Relaxed surfaces of Nd4Si2O7STe2 (I41/amd)

Miller indices refer to the conventional cell with roughly a = 12.2 Å, c = 14.7 Å. A slab's termination, or an adsorbate's site, needn't be the most stable one. Unless it was free, the lattice is the bulk crystal's, which may come from another functional.

A (001) slab (32 Nd, 56 O, 8 S, 16 Si and 16 Te atoms), relaxed in r2SCAN:
128
Lattice="12.204 0 0 0 12.204 0 0 0 30.4978" pbc="T T F"
Te 3.299 7.487 7.773
Te 8.905 7.487 7.773
O 4.549 4.294 8.386
O 7.655 4.294 8.386
O 4.165 1.428 8.473
O 8.039 1.428 8.473
Nd 6.102 6.083 8.654
Nd 6.102 0.109 9.012
Si 4.538 2.888 9.136
Si 7.666 2.888 9.136
S 0 3.023 9.052
O 0 11.924 9.097
O 0 6.318 9.28
O 0 9.125 9.43
S 6.102 9.556 9.49
Nd 2.043 5.209 9.588
Nd 10.161 5.209 9.588
Nd 1.937 0.998 9.715
Nd 10.267 0.998 9.715
O 6.102 2.576 9.714
Si 0 10.621 10.099
O 3.299 3.039 10.238
O 8.905 3.039 10.238
Si 0 7.666 10.201
Nd 3.361 9.068 10.418
Nd 8.843 9.068 10.418
O 1.458 10.807 10.856
O 10.746 10.807 10.856
O 1.429 7.549 11.006
O 10.775 7.549 11.006
Te 4.395 6.125 11.498
Te 7.809 6.125 11.498
Te 4.327 0.004 11.57
Te 7.877 0.004 11.57
O 1.379 1.487 11.952
O 10.825 1.487 11.952
O 1.402 4.687 11.974
O 10.802 4.687 11.974
Nd 3.276 3.093 12.572
Nd 8.928 3.093 12.572
Si 0 1.606 12.8
Si 0 4.544 12.778
O 3.362 9.135 12.889
O 8.842 9.135 12.889
O 6.102 9.152 13.209
Nd 2.021 7.136 13.349
Nd 10.183 7.136 13.349
S 0 9.171 13.319
S 6.102 3.061 13.368
Nd 2.013 11.122 13.371
Nd 10.191 11.122 13.371
O 0 3.075 13.54
O 0 0.318 13.834
O 0 5.804 13.861
Si 4.633 9.145 13.958
Si 7.571 9.145 13.958
Nd 6.102 0.227 14.219
Nd 6.102 5.868 14.211
O 4.485 7.733 14.752
O 7.719 7.733 14.752
O 4.47 10.552 14.756
O 7.734 10.552 14.756
Te 3.044 1.289 15.221
Te 9.16 1.289 15.221
Te 3.058 4.813 15.277
Te 9.146 4.813 15.277
O 1.632 7.754 15.742
O 10.572 7.754 15.742
O 1.617 10.573 15.746
O 10.587 10.573 15.746
Nd 0 0.234 16.287
Nd 0 5.875 16.279
Si 1.469 9.161 16.54
Si 10.735 9.161 16.54
O 6.102 0.298 16.637
O 6.102 5.784 16.663
O 6.102 3.027 16.957
S 0 3.041 17.129
Nd 4.089 7.184 17.127
Nd 8.115 7.184 17.127
Nd 4.081 11.17 17.148
Nd 8.123 11.17 17.148
S 6.102 9.135 17.178
O 0 9.153 17.288
O 2.74 9.171 17.608
O 9.464 9.171 17.608
Si 6.102 1.558 17.719
Si 6.102 4.496 17.698
Nd 2.826 3.009 17.926
Nd 9.378 3.009 17.926
O 4.7 1.415 18.524
O 7.504 1.415 18.524
O 4.723 4.615 18.546
O 7.481 4.615 18.546
Te 1.775 6.098 18.928
Te 10.429 6.098 18.928
Te 1.707 12.181 19
Te 10.497 12.181 19
O 4.673 10.757 19.492
O 7.531 10.757 19.492
O 4.644 7.499 19.642
O 7.56 7.499 19.642
Nd 2.741 9.238 20.08
Nd 9.463 9.238 20.08
O 2.803 3.063 20.26
O 9.401 3.063 20.26
Si 6.102 10.64 20.297
Si 6.102 7.685 20.399
O 0 3.526 20.784
Nd 4.165 5.104 20.783
Nd 8.039 5.104 20.783
Nd 4.059 0.893 20.91
Nd 8.145 0.893 20.91
S 0 8.75 21.007
O 6.102 9.181 21.067
O 6.102 11.988 21.218
S 6.102 3.079 21.445
Si 1.564 3.214 21.362
Si 10.64 3.214 21.362
O 6.102 6.382 21.401
Nd 0 5.993 21.486
Nd 0 0.019 21.844
O 1.937 4.674 22.025
O 10.267 4.674 22.025
O 1.553 1.808 22.111
O 10.651 1.808 22.111
Te 2.803 10.819 22.725
Te 9.401 10.819 22.725

A (101) slab (32 Nd, 56 O, 8 S, 16 Si and 16 Te atoms), relaxed in r2SCAN:
128
Lattice="11.4259 0 0 4.9084 10.3179 0 0 0 34.442" pbc="T T F"
Te 9.764 0.821 7.677
O 7.45 6.543 8.634
O 5.968 9.063 8.651
Te 4.145 2.438 8.794
Te 12.222 7.877 8.809
S 11.713 4.071 9.03
Si 7.098 8.045 9.149
O 8.57 8.808 9.161
Nd 0.973 1.378 9.298
O 4.105 6.225 9.332
Nd 7.207 0.806 9.358
Nd 9.81 6.052 9.544
Nd 15.245 8.507 9.645
Nd 5.923 4.982 9.73
Nd 13.86 5.234 10.463
Si 9.085 9.257 10.652
O 10.467 10.137 10.786
O 6.896 2.654 10.923
O 8.264 4.82 10.881
O 11.168 0.202 10.973
O 13.514 10.197 11.072
O 9.498 2.366 11.248
S 6.321 7.558 11.158
O 9.487 7.813 11.306
O 7.986 10.201 11.346
Si 8.22 3.335 11.612
Si 9.799 0.808 11.685
O 4.714 4.546 11.706
O 14.283 7.472 11.703
Nd 4.716 1.771 12.039
Nd 11.872 8.634 12.107
Te 1.726 2.657 12.416
Te 11.321 5.567 12.548
Nd 8.315 6.363 12.928
Nd 6.158 9.919 12.871
O 8.309 3.685 13.202
O 10.139 0.802 13.273
Si 4.798 4.882 13.296
Si 14.674 7.404 13.283
S 6.937 0.793 13.629
O 3.51 5.828 13.685
O 4.517 8.267 13.811
O 6.139 5.616 13.855
O 3.736 0.441 13.993
O 4.776 3.381 13.994
O 13.329 8.038 14.024
O 10.202 8.371 13.993
O 7.609 8.383 14.219
Nd 10.616 3.066 14.349
Si 8.976 9.271 14.569
Nd 6.907 3.122 15.22
Nd 13.944 10.075 15.263
Nd 3.246 2.309 15.517
Nd 11.675 7.087 15.52
Nd 5.958 7.378 15.678
Te 0.667 0.406 15.869
O 9.046 2.117 15.929
Te 8.834 5.566 15.887
S 12.624 4.347 16.035
O 9.245 9.452 16.19
O 5.478 1.512 16.486
O 11.885 9.448 16.47
Si 10.522 10.248 16.849
Te 4.989 4.702 17.212
Te 14.563 7.649 17.23
Si 9.031 2.102 17.593
O 9.166 0.521 17.956
O 7.668 2.903 17.972
O 10.308 2.898 18.252
S 6.929 8.004 18.407
O 10.507 10.234 18.513
Te 2.551 1.627 18.573
Te 10.718 6.784 18.555
Nd 13.594 4.973 18.764
Nd 7.878 5.264 18.922
Nd 4.881 10.042 18.925
Nd 5.609 2.276 19.179
Nd 12.646 9.228 19.222
Si 10.576 3.08 19.873
Nd 8.936 9.285 20.093
O 11.943 3.968 20.223
O 10.909 1.592 20.449
O 9.351 3.979 20.449
O 6.223 4.313 20.418
O 14.776 8.969 20.448
O 3.61 4.084 20.631
O 13.414 6.735 20.587
S 7.707 1.24 20.813
O 4.616 6.523 20.757
Si 14.754 7.468 21.146
O 4.505 1.231 21.169
Si 4.879 4.946 21.159
O 11.243 8.666 21.24
Nd 11.238 5.988 21.514
Nd 1.969 2.431 21.571
Te 8.231 6.784 21.894
Te 6.401 9.694 22.026
Nd 7.681 3.717 22.335
Nd 9.928 0.261 22.403
O 5.269 4.879 22.739
O 14.839 7.804 22.736
Si 4.845 1.225 22.757
Si 11.333 9.016 22.83
O 11.567 2.15 23.096
O 10.066 4.537 23.136
O 10.054 9.985 23.194
S 13.232 4.792 23.284
O 6.039 2.154 23.37
O 3.476 1.831 23.469
O 12.656 9.697 23.519
O 11.289 7.53 23.561
O 9.086 2.214 23.656
Si 10.468 3.093 23.79
Nd 5.692 7.117 23.979
Nd 13.629 7.369 24.712
Nd 4.308 3.844 24.797
Nd 9.743 6.298 24.898
Nd 2.245 0.655 25.144
Nd 7.437 1.227 25.084
O 4.022 6.125 25.11
O 10.983 3.542 25.281
Si 12.455 4.306 25.293
S 7.84 8.279 25.412
Te 7.33 4.474 25.633
Te 15.408 9.912 25.648
O 2.159 3.288 25.791
O 12.103 5.808 25.808
Te 4.88 1.212 26.765
